Relaxed point defects in Na11Zr24N36 (P-31m)

Each is one defect in a periodic cell, named by the atoms that it adds and removes. Nearby atoms may have rearranged, and its site needn't be the most stable one. Unless it was free, the lattice is the bulk crystal's, which may come from another functional.

One interstitial H atom (HN36Na11Zr24), relaxed in r2SCAN with the lattice free:
72
Lattice="0.0123 0.0213 -8.3486 -5.6644 -9.8112 -8.3155 -5.6776 9.8613 -8.3652" pbc="T T T"
Zr -10.391 1.693 -23.575
Na -8.565 -1.54 -20.845
H -10.707 1.147 -19.983
N -10.397 1.683 -19.164
N -7.55 -3.249 -19.086
N -7.563 0.028 -19.086
N -7.564 3.319 -19.107
N -7.553 6.61 -19.118
N -10.371 -1.608 -19.028
Zr -9.415 -0.026 -18.062
Zr -9.433 3.353 -18.107
N -5.661 -3.24 -16.686
N -8.493 -1.587 -16.684
N -8.514 1.687 -16.71
N -8.518 4.937 -16.731
N -5.67 6.58 -16.706
N -5.664 9.88 -16.699
Zr -4.699 -1.605 -15.253
Zr -4.71 1.68 -15.255
Zr -7.556 3.314 -15.26
Zr -4.726 4.966 -15.269
Zr -7.56 6.596 -15.29
Zr -4.715 -4.881 -15.243
Zr -7.553 -3.233 -15.238
Zr -7.54 0.036 -15.249
Zr -4.729 8.251 -15.235
N -6.613 -8.122 -14.282
N -6.6 -4.869 -14.268
N -9.447 -3.228 -14.259
N -6.599 -1.598 -14.275
N -9.413 0.05 -14.298
N -6.603 1.688 -14.284
N -9.448 3.326 -14.279
N -6.616 4.955 -14.3
N -6.629 8.21 -14.334
Na -5.682 -6.509 -12.512
Na -5.663 -3.237 -12.512
Na -5.651 0.023 -12.513
Na -8.483 1.662 -12.529
Na -5.659 3.315 -12.528
Na -8.507 4.956 -12.534
Na -2.84 4.956 -12.53
Na -5.674 6.678 -12.529
N -4.726 -1.626 -10.755
N -4.738 1.654 -10.754
N -1.893 3.281 -10.754
N -4.731 4.932 -10.771
N -4.719 -4.907 -10.742
N -1.906 0.031 -10.696
Zr -6.613 -4.904 -9.76
Zr -3.769 -3.252 -9.78
Zr -6.61 -1.636 -9.775
Zr -3.797 0.011 -9.761
Zr -6.627 1.66 -9.776
Zr -3.798 3.295 -9.791
Zr -6.619 4.948 -9.796
Zr -3.778 6.555 -9.777
Zr -6.614 8.235 -9.796
Zr -1.014 1.65 -9.73
N -2.827 1.668 -8.352
N -5.674 3.294 -8.354
N -2.838 4.945 -8.356
N -5.658 -6.546 -8.345
N -2.842 -1.636 -8.341
N -5.662 0.02 -8.34
Zr -1.865 0.015 -6.87
Zr -1.898 3.305 -6.917
N -3.776 -3.268 -5.935
N -3.77 0.021 -5.927
N -3.783 3.303 -5.942
Na -2.755 -1.591 -4.164
Na -2.762 1.608 -4.164
